Relaxed structures from a DFT study of H on N's site at the threading edge (a-type) dislocation in GaN (P63mc)

They can include metastable forms and reference structures, such as a clean host or a free molecule. Learned potentials proposed many of the starting structures, and made any amorphous part.

The defect in the perfect supercell (Ga336HN335, charge +2), relaxed in r2SCAN:
672
Lattice="17.5099 -19.2996 0 20.6935 19.2996 0 0 0 10.3674" pbc="T T T"
Ga 22.323 -14.697 0.006
Ga 14.301 -11.92 0.006
Ga 17.51 -11.923 0.017
Ga 20.719 -11.92 0.006
Ga 15.917 -9.176 0.001
Ga 19.103 -9.176 0
Ga 1.602 -0.955 0.006
Ga 36.6 -0.955 0.006
Ga 4.787 -0.927 0.001
Ga 33.416 -0.928 0.001
Ga 3.204 1.825 0.018
Ga 6.38 1.833 0.001
Ga 31.823 1.832 0.001
Ga 34.998 1.825 0.017
Ga 33.39 4.603 0.006
Ga 20.693 15.609 -0.001
Ga 17.51 -17.637 0.073
Ga 15.759 -14.614 0.076
Ga 19.262 -14.614 0.077
N 9.551 -9.191 1.948
N 12.734 -9.191 1.95
N 22.285 -9.191 1.949
N 25.468 -9.191 1.947
N 7.959 -6.434 1.947
N 11.143 -6.433 1.947
N 14.326 -6.433 1.948
N 17.51 -6.433 1.948
N 20.694 -6.433 1.947
N 23.877 -6.433 1.946
N 27.06 -6.433 1.946
N 30.244 -6.433 1.946
N 6.367 -3.677 1.948
N 9.551 -3.676 1.947
N 12.734 -3.676 1.946
N 15.918 -3.676 1.946
N 19.102 -3.676 1.945
N 22.285 -3.676 1.945
N 25.469 -3.676 1.945
N 28.652 -3.676 1.946
N 31.836 -3.676 1.948
N 7.959 -0.919 1.949
N 11.143 -0.919 1.946
N 14.326 -0.918 1.945
N 17.51 -0.918 1.944
N 20.694 -0.918 1.944
N 23.877 -0.918 1.944
N 27.06 -0.919 1.946
N 30.244 -0.919 1.948
N 9.551 1.838 1.948
N 12.735 1.839 1.945
N 15.918 1.839 1.944
N 19.102 1.839 1.943
N 22.285 1.839 1.944
N 25.469 1.839 1.945
N 28.652 1.838 1.947
N 7.958 4.596 1.949
N 11.143 4.596 1.946
N 14.326 4.596 1.944
N 17.51 4.596 1.943
N 20.694 4.596 1.943
N 23.877 4.596 1.944
N 27.061 4.596 1.946
N 30.245 4.596 1.949
N 9.55 7.352 1.947
N 12.734 7.353 1.945
N 15.918 7.353 1.944
N 19.102 7.353 1.944
N 22.285 7.353 1.944
N 25.469 7.353 1.945
N 28.653 7.352 1.947
N 11.142 10.109 1.945
N 14.326 10.11 1.945
N 17.51 10.11 1.945
N 20.694 10.11 1.945
N 23.877 10.11 1.945
N 27.061 10.109 1.946
N 15.918 12.867 1.946
N 19.102 12.867 1.947
N 22.285 12.867 1.947
N 25.469 12.867 1.947
N 17.51 15.624 1.949
N 23.877 15.624 1.95
N 17.51 -17.457 1.969
N 15.921 -14.706 1.97
N 19.099 -14.706 1.97
N 22.283 -14.705 1.954
N 11.144 -11.948 1.951
N 14.328 -11.949 1.954
N 17.51 -11.944 1.962
N 20.692 -11.949 1.954
N 23.875 -11.948 1.951
N 15.917 -9.19 1.952
N 19.102 -9.19 1.952
N 1.591 -0.917 1.954
N 4.775 -0.92 1.953
N 33.428 -0.92 1.952
N 36.612 -0.917 1.954
N 3.186 1.837 1.962
N 6.368 1.838 1.953
N 31.835 1.838 1.952
N 35.017 1.837 1.962
N 33.43 4.595 1.954
N 20.693 15.625 1.951
Ga 14.297 -15.638 2.609
Ga 17.51 -15.624 2.61
Ga 20.723 -15.637 2.609
Ga 12.724 -12.861 2.596
Ga 22.296 -12.86 2.596
Ga 15.916 -12.834 2.608
Ga 19.104 -12.834 2.608
Ga 11.138 -10.105 2.589
Ga 14.322 -10.095 2.593
Ga 17.51 -10.087 2.596
Ga 20.698 -10.095 2.593
Ga 23.883 -10.104 2.588
Ga 27.064 -10.107 2.585
Ga 9.55 -7.351 2.586
Ga 28.652 -7.353 2.584
Ga 12.733 -7.345 2.587
Ga 15.917 -7.34 2.588
Ga 19.104 -7.34 2.588
Ga 22.288 -7.345 2.587
Ga 25.47 -7.349 2.585
Ga 4.779 -4.601 2.587
Ga 7.962 -4.597 2.586
Ga 11.144 -4.593 2.585
Ga 14.327 -4.589 2.585
Ga 17.511 -4.588 2.585
Ga 20.694 -4.589 2.585
Ga 23.877 -4.592 2.584
Ga 27.059 -4.595 2.584
Ga 30.24 -4.599 2.585
Ga 3.193 -1.849 2.594
Ga 6.376 -1.844 2.589
Ga 9.557 -1.839 2.586
Ga 12.737 -1.836 2.584
Ga 15.92 -1.834 2.583
Ga 19.102 -1.834 2.583
Ga 22.284 -1.835 2.583
Ga 25.466 -1.838 2.584
Ga 28.646 -1.841 2.585
Ga 31.826 -1.845 2.589
Ga 35.009 -1.85 2.593
Ga 1.618 0.901 2.608
Ga 4.795 0.908 2.597
Ga 7.97 0.916 2.589
Ga 11.149 0.919 2.585
Ga 14.329 0.921 2.583
Ga 17.511 0.921 2.582
Ga 20.693 0.921 2.582
Ga 23.874 0.92 2.583
Ga 27.054 0.918 2.585
Ga 30.233 0.915 2.588
Ga 33.408 0.908 2.596
Ga 36.585 0.901 2.608
Ga 6.383 3.674 2.593
Ga 9.559 3.676 2.587
Ga 12.739 3.677 2.584
Ga 15.92 3.677 2.582
Ga 19.102 3.677 2.582
Ga 22.283 3.676 2.582
Ga 25.464 3.676 2.584
Ga 28.644 3.675 2.587
Ga 31.82 3.673 2.593
Ga 7.967 6.436 2.588
Ga 11.147 6.434 2.585
Ga 14.328 6.433 2.583
Ga 17.51 6.433 2.582
Ga 20.692 6.432 2.582
Ga 23.875 6.433 2.583
Ga 27.056 6.433 2.585
Ga 30.236 6.435 2.589
Ga 12.736 9.19 2.584
Ga 15.918 9.189 2.583
Ga 19.101 9.188 2.583
Ga 22.284 9.188 2.584
Ga 25.467 9.189 2.584
Ga 28.649 9.191 2.586
Ga 14.325 11.945 2.584
Ga 17.508 11.943 2.585
Ga 20.693 11.943 2.585
Ga 23.877 11.943 2.586
Ga 27.061 11.945 2.586
Ga 15.913 14.698 2.587
Ga 19.099 14.697 2.589
Ga 22.287 14.697 2.589
Ga 20.693 17.449 2.596
N 12.735 -12.867 4.548
N 22.284 -12.867 4.547
N 11.143 -10.109 4.542
N 14.327 -10.108 4.545
N 17.51 -10.108 4.547
N 20.693 -10.108 4.545
N 23.876 -10.109 4.541
N 27.06 -10.109 4.538
N 9.552 -7.352 4.539
N 12.735 -7.351 4.54
N 15.918 -7.351 4.541
N 19.101 -7.351 4.541
N 22.285 -7.351 4.539
N 25.468 -7.352 4.538
N 28.652 -7.352 4.537
N 4.776 -4.595 4.54
N 7.96 -4.595 4.539
N 11.143 -4.595 4.538
N 14.327 -4.594 4.538
N 17.51 -4.594 4.538
N 20.693 -4.594 4.537
N 23.876 -4.595 4.537
N 27.06 -4.595 4.537
N 30.243 -4.595 4.538
N 3.185 -1.839 4.545
N 6.368 -1.838 4.542
N 9.552 -1.838 4.539
N 12.735 -1.838 4.537
N 15.918 -1.837 4.537
N 19.102 -1.837 4.536
N 22.285 -1.837 4.536
N 25.468 -1.838 4.537
N 28.651 -1.838 4.538
N 31.835 -1.838 4.541
N 35.018 -1.838 4.545
N 4.777 0.918 4.548
N 7.96 0.918 4.541
N 11.143 0.919 4.538
N 14.327 0.92 4.536
N 17.51 0.92 4.535
N 20.693 0.92 4.535
N 23.877 0.919 4.536
N 27.06 0.919 4.538
N 30.243 0.918 4.541
N 33.426 0.918 4.548
N 6.368 3.675 4.545
N 9.551 3.676 4.539
N 12.735 3.676 4.537
N 15.918 3.677 4.535
N 19.102 3.677 4.535
N 22.285 3.677 4.535
N 25.468 3.676 4.537
N 28.652 3.676 4.539
N 31.835 3.675 4.545
N 7.958 6.433 4.541
N 11.142 6.433 4.538
N 14.326 6.434 4.536
N 17.51 6.434 4.535
N 20.694 6.434 4.535
N 23.877 6.434 4.536
N 27.061 6.433 4.538
N 30.245 6.433 4.541
N 12.734 9.191 4.537
N 15.918 9.191 4.536
N 19.102 9.191 4.536
N 22.285 9.191 4.537
N 25.469 9.191 4.537
N 28.653 9.19 4.539
N 14.325 11.947 4.537
N 17.509 11.948 4.538
N 20.694 11.948 4.538
N 23.877 11.948 4.538
N 27.061 11.947 4.538
N 15.917 14.704 4.54
N 19.101 14.705 4.541
N 22.286 14.705 4.542
N 20.693 17.462 4.548
N 14.32 -15.626 4.554
N 17.51 -15.624 4.571
N 20.699 -15.626 4.554
N 15.917 -12.86 4.553
N 19.102 -12.86 4.553
N 1.597 0.915 4.553
N 36.606 0.915 4.553
Ga 17.51 -17.495 5.155
Ga 15.889 -14.688 5.155
Ga 19.13 -14.688 5.155
Ga 22.306 -14.698 5.187
Ga 11.132 -11.942 5.181
Ga 14.311 -11.933 5.187
Ga 17.51 -11.929 5.189
Ga 20.709 -11.933 5.187
Ga 23.888 -11.941 5.181
Ga 9.546 -9.188 5.178
Ga 12.728 -9.182 5.18
Ga 15.915 -9.178 5.183
Ga 19.105 -9.178 5.183
Ga 22.293 -9.181 5.18
Ga 25.474 -9.186 5.178
Ga 7.958 -6.434 5.178
Ga 11.141 -6.43 5.178
Ga 14.325 -6.426 5.178
Ga 17.51 -6.425 5.179
Ga 20.696 -6.426 5.178
Ga 23.88 -6.429 5.177
Ga 27.062 -6.432 5.176
Ga 30.243 -6.435 5.176
Ga 6.371 -3.681 5.179
Ga 9.553 -3.676 5.178
Ga 12.735 -3.673 5.177
Ga 15.919 -3.671 5.176
Ga 19.102 -3.671 5.176
Ga 22.286 -3.672 5.176
Ga 25.468 -3.675 5.176
Ga 28.65 -3.678 5.177
Ga 31.832 -3.682 5.178
Ga 1.596 -0.94 5.187
Ga 4.784 -0.928 5.183
Ga 7.966 -0.922 5.179
Ga 11.147 -0.918 5.177
Ga 14.328 -0.916 5.175
Ga 17.511 -0.916 5.175
Ga 20.693 -0.916 5.175
Ga 23.875 -0.917 5.175
Ga 27.056 -0.92 5.176
Ga 30.237 -0.923 5.179
Ga 33.419 -0.928 5.183
Ga 36.606 -0.94 5.187
Ga 3.199 1.829 5.189
Ga 6.379 1.835 5.183
Ga 9.559 1.838 5.178
Ga 12.739 1.839 5.176
Ga 15.92 1.84 5.174
Ga 19.102 1.84 5.174
Ga 22.284 1.839 5.174
Ga 25.465 1.838 5.176
Ga 28.645 1.837 5.178
Ga 31.823 1.835 5.183
Ga 35.004 1.829 5.189
Ga 7.971 4.598 5.18
Ga 11.149 4.596 5.177
Ga 14.329 4.596 5.175
Ga 17.511 4.596 5.174
Ga 20.692 4.595 5.174
Ga 23.874 4.595 5.175
Ga 27.054 4.596 5.177
Ga 30.232 4.597 5.18
Ga 33.407 4.601 5.187
Ga 9.557 7.355 5.178
Ga 12.738 7.353 5.175
Ga 15.919 7.351 5.175
Ga 19.101 7.351 5.174
Ga 22.284 7.351 5.175
Ga 25.465 7.352 5.176
Ga 28.646 7.354 5.178
Ga 11.145 10.11 5.176
Ga 14.327 10.107 5.175
Ga 17.509 10.106 5.175
Ga 20.693 10.106 5.176
Ga 23.876 10.106 5.176
Ga 27.058 10.108 5.177
Ga 15.916 12.861 5.177
Ga 19.1 12.859 5.178
Ga 22.285 12.859 5.178
Ga 25.469 12.862 5.178
Ga 17.506 15.612 5.18
Ga 20.693 15.61 5.181
Ga 23.88 15.613 5.181
N 17.51 -17.475 7.148
N 15.907 -14.699 7.149
N 19.112 -14.699 7.149
N 22.284 -14.705 7.142
N 11.143 -11.948 7.135
N 14.327 -11.949 7.142
N 17.51 -11.947 7.144
N 20.693 -11.949 7.142
N 23.876 -11.948 7.135
N 9.551 -9.191 7.132
N 12.734 -9.191 7.134
N 15.918 -9.19 7.136
N 19.102 -9.19 7.136
N 22.285 -9.19 7.133
N 25.469 -9.19 7.131
N 7.959 -6.433 7.131
N 11.143 -6.433 7.131
N 14.326 -6.433 7.132
N 17.51 -6.433 7.132
N 20.694 -6.433 7.131
N 23.877 -6.433 7.13
N 27.06 -6.433 7.129
N 30.244 -6.433 7.129
N 6.367 -3.676 7.132
N 9.551 -3.676 7.131
N 12.734 -3.676 7.13
N 15.918 -3.676 7.129
N 19.102 -3.676 7.129
N 22.285 -3.676 7.129
N 25.469 -3.676 7.129
N 28.652 -3.676 7.13
N 31.836 -3.676 7.131
N 1.591 -0.918 7.142
N 4.775 -0.919 7.136
N 7.959 -0.919 7.133
N 11.143 -0.919 7.13
N 14.326 -0.918 7.128
N 17.51 -0.918 7.128
N 20.694 -0.918 7.128
N 23.877 -0.918 7.128
N 27.06 -0.919 7.129
N 30.244 -0.919 7.132
N 33.428 -0.919 7.136
N 36.612 -0.918 7.142
N 3.184 1.837 7.144
N 6.367 1.838 7.136
N 9.551 1.838 7.131
N 12.734 1.839 7.129
N 15.918 1.839 7.127
N 19.102 1.839 7.127
N 22.285 1.839 7.127
N 25.469 1.839 7.128
N 28.652 1.839 7.131
N 31.836 1.838 7.136
N 35.02 1.838 7.144
N 7.959 4.596 7.133
N 11.143 4.596 7.13
N 14.326 4.596 7.128
N 17.51 4.596 7.127
N 20.694 4.596 7.127
N 23.877 4.596 7.128
N 27.06 4.596 7.13
N 30.244 4.596 7.133
N 33.429 4.595 7.142
N 9.55 7.352 7.131
N 12.734 7.353 7.128
N 15.918 7.353 7.128
N 19.102 7.353 7.127
N 22.285 7.353 7.128
N 25.469 7.353 7.129
N 28.653 7.352 7.131
N 11.142 10.109 7.129
N 14.326 10.11 7.128
N 17.51 10.11 7.128
N 20.694 10.11 7.129
N 23.877 10.11 7.129
N 27.061 10.109 7.13
N 15.918 12.866 7.13
N 19.102 12.867 7.131
N 22.285 12.867 7.131
N 25.469 12.866 7.131
N 17.51 15.623 7.133
N 20.693 15.624 7.135
N 23.877 15.623 7.134
Ga 17.51 -15.625 7.471
Ga 14.302 -15.634 7.772
Ga 20.717 -15.633 7.772
Ga 12.724 -12.861 7.775
Ga 22.296 -12.86 7.775
Ga 15.915 -12.842 7.772
Ga 19.105 -12.841 7.771
Ga 11.137 -10.105 7.771
Ga 14.322 -10.096 7.771
Ga 17.51 -10.09 7.775
Ga 20.698 -10.095 7.771
Ga 23.883 -10.104 7.771
Ga 27.064 -10.107 7.769
Ga 9.55 -7.351 7.77
Ga 28.652 -7.353 7.768
Ga 12.733 -7.345 7.77
Ga 15.917 -7.341 7.771
Ga 19.103 -7.341 7.771
Ga 22.288 -7.345 7.769
Ga 25.47 -7.349 7.769
Ga 4.779 -4.601 7.77
Ga 7.962 -4.597 7.77
Ga 11.144 -4.593 7.769
Ga 14.327 -4.589 7.769
Ga 17.511 -4.588 7.769
Ga 20.694 -4.589 7.768
Ga 23.877 -4.592 7.768
Ga 27.059 -4.595 7.768
Ga 30.24 -4.598 7.769
Ga 3.193 -1.849 7.772
Ga 6.376 -1.844 7.772
Ga 9.556 -1.839 7.769
Ga 12.738 -1.836 7.768
Ga 15.92 -1.834 7.767
Ga 19.102 -1.834 7.767
Ga 22.284 -1.835 7.767
Ga 25.466 -1.837 7.767
Ga 28.646 -1.841 7.769
Ga 31.827 -1.845 7.771
Ga 35.01 -1.849 7.771
Ga 1.612 0.903 7.772
Ga 4.792 0.91 7.776
Ga 7.97 0.916 7.771
Ga 11.149 0.919 7.769
Ga 14.329 0.921 7.767
Ga 17.511 0.921 7.766
Ga 20.693 0.921 7.766
Ga 23.874 0.92 7.767
Ga 27.054 0.918 7.768
Ga 30.233 0.915 7.771
Ga 33.411 0.909 7.775
Ga 36.591 0.903 7.772
Ga 6.382 3.674 7.771
Ga 9.559 3.676 7.769
Ga 12.739 3.677 7.767
Ga 15.92 3.677 7.766
Ga 19.102 3.677 7.766
Ga 22.283 3.676 7.766
Ga 25.464 3.676 7.767
Ga 28.644 3.675 7.769
Ga 31.821 3.673 7.771
Ga 7.967 6.436 7.771
Ga 11.147 6.434 7.768
Ga 14.328 6.433 7.767
Ga 17.51 6.433 7.766
Ga 20.692 6.432 7.766
Ga 23.874 6.433 7.767
Ga 27.056 6.433 7.769
Ga 30.236 6.435 7.771
Ga 12.736 9.19 7.767
Ga 15.918 9.188 7.767
Ga 19.101 9.188 7.767
Ga 22.284 9.188 7.767
Ga 25.467 9.189 7.768
Ga 28.649 9.191 7.769
Ga 14.325 11.944 7.768
Ga 17.508 11.943 7.768
Ga 20.693 11.942 7.769
Ga 23.877 11.943 7.769
Ga 27.061 11.945 7.769
Ga 15.913 14.698 7.77
Ga 19.099 14.696 7.771
Ga 22.287 14.697 7.771
Ga 20.693 17.449 7.775
N 14.336 -15.633 9.731
N 20.684 -15.633 9.731
N 12.739 -12.869 9.73
N 15.931 -12.872 9.731
N 19.088 -12.872 9.73
N 22.281 -12.869 9.73
N 11.145 -10.11 9.725
N 14.33 -10.108 9.726
N 17.51 -10.112 9.729
N 20.689 -10.108 9.726
N 23.874 -10.11 9.725
N 27.059 -10.11 9.722
N 9.552 -7.353 9.723
N 12.736 -7.352 9.723
N 15.919 -7.351 9.724
N 19.101 -7.351 9.724
N 22.284 -7.352 9.723
N 25.467 -7.353 9.722
N 28.651 -7.352 9.721
N 4.777 -4.594 9.724
N 7.96 -4.595 9.723
N 11.144 -4.595 9.722
N 14.327 -4.595 9.722
N 17.51 -4.594 9.722
N 20.693 -4.594 9.721
N 23.876 -4.595 9.721
N 27.059 -4.595 9.721
N 30.243 -4.595 9.722
N 3.187 -1.835 9.726
N 6.369 -1.838 9.725
N 9.552 -1.838 9.723
N 12.735 -1.838 9.721
N 15.918 -1.837 9.72
N 19.102 -1.837 9.72
N 22.285 -1.838 9.72
N 25.468 -1.838 9.72
N 28.651 -1.839 9.722
N 31.835 -1.838 9.725
N 35.016 -1.835 9.726
N 1.594 0.932 9.731
N 4.774 0.92 9.73
N 7.959 0.918 9.725
N 11.143 0.919 9.722
N 14.326 0.92 9.72
N 17.51 0.92 9.719
N 20.693 0.92 9.719
N 23.877 0.919 9.72
N 27.06 0.919 9.721
N 30.244 0.918 9.724
N 33.429 0.92 9.729
N 36.609 0.932 9.731
N 6.367 3.672 9.726
N 9.55 3.675 9.723
N 12.734 3.676 9.72
N 15.918 3.677 9.719
N 19.102 3.677 9.719
N 22.285 3.677 9.719
N 25.469 3.676 9.72
N 28.653 3.675 9.723
N 31.836 3.672 9.726
N 7.957 6.432 9.725
N 11.142 6.433 9.721
N 14.326 6.434 9.72
N 17.51 6.434 9.719
N 20.694 6.434 9.719
N 23.877 6.434 9.72
N 27.061 6.433 9.722
N 30.246 6.432 9.725
N 12.733 9.19 9.72
N 15.918 9.191 9.72
N 19.102 9.191 9.72
N 22.285 9.191 9.72
N 25.469 9.191 9.721
N 28.654 9.19 9.723
N 14.325 11.948 9.721
N 17.509 11.949 9.722
N 20.694 11.949 9.722
N 23.877 11.948 9.722
N 27.062 11.948 9.722
N 15.917 14.706 9.723
N 19.101 14.707 9.725
N 22.286 14.707 9.725
N 20.693 17.466 9.73
H 17.509 -15.643 9.873
Ga 11.13 -11.941 10.366
Ga 23.89 -11.94 10.366
Ga 9.546 -9.188 10.362
Ga 12.727 -9.181 10.365
Ga 22.293 -9.18 10.364
Ga 25.474 -9.187 10.361
Ga 7.959 -6.434 10.361
Ga 11.141 -6.43 10.362
Ga 14.325 -6.426 10.362
Ga 17.51 -6.424 10.363
Ga 20.696 -6.425 10.362
Ga 23.88 -6.429 10.361
Ga 27.061 -6.432 10.36
Ga 30.243 -6.435 10.36
Ga 6.371 -3.681 10.363
Ga 9.553 -3.677 10.361
Ga 12.736 -3.673 10.36
Ga 15.919 -3.671 10.36
Ga 19.102 -3.671 10.36
Ga 22.286 -3.672 10.359
Ga 25.468 -3.675 10.359
Ga 28.649 -3.678 10.36
Ga 31.831 -3.682 10.362
Ga 7.966 -0.922 10.363
Ga 11.147 -0.919 10.361
Ga 14.328 -0.916 10.359
Ga 17.511 -0.916 10.358
Ga 20.693 -0.916 10.358
Ga 23.875 -0.917 10.359
Ga 27.056 -0.92 10.36
Ga 30.236 -0.923 10.363
Ga 9.559 1.837 10.362
Ga 12.739 1.839 10.359
Ga 15.92 1.84 10.358
Ga 19.102 1.84 10.358
Ga 22.284 1.839 10.358
Ga 25.465 1.838 10.359
Ga 28.645 1.837 10.362
Ga 7.972 4.597 10.364
Ga 11.149 4.596 10.36
Ga 14.329 4.596 10.358
Ga 17.511 4.596 10.358
Ga 20.693 4.595 10.358
Ga 23.874 4.595 10.358
Ga 27.054 4.596 10.36
Ga 30.231 4.597 10.364
Ga 9.557 7.355 10.361
Ga 12.738 7.353 10.359
Ga 15.919 7.352 10.358
Ga 19.101 7.351 10.358
Ga 22.284 7.351 10.358
Ga 25.465 7.352 10.36
Ga 28.646 7.354 10.362
Ga 11.145 10.11 10.36
Ga 14.327 10.108 10.359
Ga 17.509 10.106 10.359
Ga 20.693 10.106 10.359
Ga 23.876 10.107 10.36
Ga 27.058 10.109 10.361
Ga 15.916 12.861 10.361
Ga 19.1 12.86 10.361
Ga 22.285 12.86 10.362
Ga 25.469 12.862 10.361
Ga 17.505 15.611 10.365
Ga 23.881 15.612 10.365
